Relaxed surfaces of HgBe3Te4 (C2)

Miller indices refer to the conventional cell with roughly a = 13.0 Å, b = 5.8 Å, c = 11.6 Å, beta = 116.6°. A slab's termination, or an adsorbate's site, needn't be the most stable one. Unless it was free, the lattice is the bulk crystal's, which may come from another functional.

A (11-2) slab (18 Be, 6 Hg and 24 Te atoms), relaxed in r2SCAN with the first 16 atoms held:
48
Lattice="7.1838 0 0 2.4571 13.5438 0 0 0 25.0956" pbc="T T F"
Te 2.896 9.374 11.286
Be 2.906 1.597 11.496
Te 5.322 2.165 11.525
Hg 5.406 4.973 11.46
Te 8.036 5.942 11.462
Be 7.851 8.4 11.533
Be 2.993 11.835 11.548
Te 5.285 12.693 11.781
Te 1.626 2.543 13.371
Be 1.72 4.997 13.543
Be 6.565 1.544 13.552
Hg 4.176 8.44 13.598
Te 6.844 9.301 13.592
Be 6.63 11.751 13.642
Te 8.982 12.591 13.606
Te 4.043 5.651 13.81
Te 5.347 12.876 6.966
Te 7.78 5.426 7.247
Te 3.405 9.439 7.164
Te 5.376 2.398 7.476
Hg 8.238 8.109 7.689
Be 3.46 11.731 7.834
Be 3.229 1.468 7.948
Be 5.63 4.715 7.955
Te 4.03 5.975 9.174
Be 4.149 8.481 9.306
Hg 6.506 11.893 9.341
Be 1.78 4.976 9.352
Be 6.584 1.608 9.466
Te 1.748 2.488 9.518
Te 9.228 12.72 9.467
Te 6.475 9.099 9.627
Te 7.653 5.938 15.437
Te 5.541 2.517 15.615
Te 5.32 12.367 15.641
Be 5.414 5.007 15.742
Be 7.764 8.391 15.705
Be 2.918 11.719 15.707
Hg 2.824 1.66 15.797
Te 2.862 9.272 15.935
Be 6.889 11.441 17.144
Be 6.789 1.319 17.24
Be 4.556 8.172 17.194
Hg 2.068 4.741 17.4
Te 8.94 12.544 17.715
Te 6.645 9.151 17.756
Te 4.538 5.881 17.862
Te 1.554 2.179 18.278

A (210) slab (30 Be, 10 Hg and 40 Te atoms), relaxed in r2SCAN with the first 16 atoms held:
80
Lattice="11.6953 0 0 5.8198 16.6315 0 0 0 23.0697" pbc="T T F"
Te 11.564 9.387 11.288
Te 5.678 13.576 11.314
Te 11.827 0.842 11.518
Be 4.441 3.207 11.506
Be 10.182 7.354 11.493
Be 4.327 11.532 11.534
Te 11.837 13.343 11.55
Hg 10.259 15.658 11.487
Te 6.034 1.337 11.581
Hg 10.194 3.121 11.551
Te 5.848 5.269 11.556
Be 4.43 7.326 11.583
Be 10.271 11.443 11.563
Be 16.012 15.614 11.574
Te 11.695 5.476 11.761
Te 5.661 9.454 11.782
Te 11.526 5.193 6.943
Te 5.615 9.308 6.959
Te 6.007 13.176 7.216
Te 11.911 1.36 7.303
Te 11.978 9.057 7.269
Te 12.014 13.889 7.324
Te 5.917 1.118 7.41
Te 5.836 5.248 7.428
Be 10.549 3.225 7.841
Hg 10.785 11.475 7.768
Hg 16.488 15.577 7.781
Be 10.623 7.174 7.866
Be 4.733 7.325 7.923
Be 4.681 11.302 7.882
Be 4.81 3.152 7.995
Be 10.621 15.717 7.961
Te 8.632 3.154 9.245
Te 8.583 15.596 9.191
Hg 13.061 5.247 9.294
Hg 7.117 9.372 9.35
Be 7.216 13.521 9.332
Be 1.463 1.042 9.397
Be 7.254 5.2 9.438
Te 8.839 7.101 9.444
Be 13.191 9.4 9.391
Be 7.284 1.112 9.452
Te 3.016 2.974 9.519
Te 14.58 11.474 9.471
Be 13.177 13.588 9.47
Te 3.056 7.504 9.581
Te 8.736 11.658 9.651
Te 14.45 15.688 9.687
Te 2.812 3.147 13.392
Te 8.624 7.371 13.409
Be 1.435 1.109 13.623
Te 3.023 7.157 13.648
Te 8.885 11.294 13.602
Te 14.716 11.716 13.574
Be 13.192 13.622 13.61
Te 14.582 15.687 13.568
Be 7.34 1.11 13.718
Be 13.2 5.189 13.708
Be 7.248 5.348 13.657
Be 7.267 9.411 13.672
Hg 13.015 9.427 13.735
Hg 7.124 13.51 13.762
Te 8.737 15.817 13.845
Te 8.59 3.231 13.884
Be 10.615 3.1 15.119
Be 4.845 7.491 15.146
Be 10.686 15.617 15.149
Be 10.638 11.513 15.2
Be 4.753 11.617 15.194
Be 16.356 15.633 15.166
Hg 4.852 3.228 15.298
Hg 10.623 7.315 15.37
Te 11.706 1.048 15.631
Te 11.786 13.566 15.624
Te 5.905 9.563 15.726
Te 6.139 0.847 15.844
Te 11.958 4.944 15.81
Te 6.126 5.618 15.833
Te 5.579 13.639 16.128
Te 11.715 9.692 16.243

A (30-2) slab (30 Be, 10 Hg and 40 Te atoms), relaxed in r2SCAN:
80
Lattice="5.9076 0 0 0 33.0535 0 0 0 22.998" pbc="T T F"
Te 4.787 2.033 6.96
Te 4.592 6.631 7.097
Te 4.159 22.628 7.07
Te 4.18 26.688 7.089
Te 4.373 10.489 7.311
Te 4.699 30.547 7.304
Te 4.324 14.545 7.387
Te 4.46 18.607 7.457
Hg 3.294 4.25 7.61
Hg 3.309 32.89 7.714
Be 3.281 8.458 7.854
Be 3.238 12.493 7.929
Be 3.225 24.663 7.9
Be 3.271 16.597 8.005
Be 3.276 20.606 7.979
Be 3.321 28.731 7.958
Be 5.746 2.079 9.213
Be 5.781 6.336 9.227
Te 1.242 12.418 9.18
Te 1.409 8.339 9.337
Be 5.837 10.333 9.282
Be 5.836 14.478 9.306
Te 1.266 16.527 9.264
Te 1.154 4.193 9.39
Hg 5.668 22.629 9.436
Be 5.83 30.928 9.448
Be 5.863 18.594 9.48
Hg 5.679 26.882 9.469
Te 1.2 33.048 9.504
Te 1.558 20.454 9.606
Te 1.62 24.743 9.626
Te 1.568 29.067 9.556
Te 4.143 2.08 11.128
Te 4.19 6.207 11.148
Be 2.78 4.165 11.234
Be 2.899 8.295 11.324
Te 4.572 10.124 11.396
Be 2.84 33.027 11.357
Hg 2.895 12.371 11.45
Te 4.733 14.469 11.499
Hg 2.895 16.568 11.548
Te 4.361 30.996 11.499
Te 4.572 18.815 11.602
Be 2.84 28.965 11.641
Be 2.899 20.644 11.674
Be 2.78 24.774 11.764
Te 4.19 22.732 11.85
Te 4.143 26.859 11.87
Te 1.62 4.196 13.372
Te 1.558 8.485 13.392
Te 1.568 32.925 13.442
Hg 5.679 2.057 13.529
Be 5.863 10.345 13.518
Te 1.2 28.944 13.494
Be 5.83 31.064 13.55
Hg 5.668 6.31 13.562
Te 1.154 24.746 13.608
Te 1.266 12.412 13.734
Be 5.836 14.461 13.692
Be 5.837 18.606 13.716
Te 1.409 20.6 13.661
Te 1.242 16.521 13.818
Be 5.781 22.603 13.771
Be 5.746 26.86 13.785
Be 3.321 0.208 15.04
Be 3.276 8.333 15.019
Be 3.271 12.342 14.993
Be 3.225 4.276 15.098
Be 3.238 16.446 15.069
Be 3.281 20.481 15.144
Hg 3.309 29.102 15.284
Hg 3.294 24.689 15.388
Te 4.46 10.332 15.541
Te 4.324 14.394 15.611
Te 4.373 18.45 15.687
Te 4.699 31.445 15.694
Te 4.18 2.251 15.909
Te 4.159 6.311 15.928
Te 4.592 22.308 15.901
Te 4.787 26.906 16.038
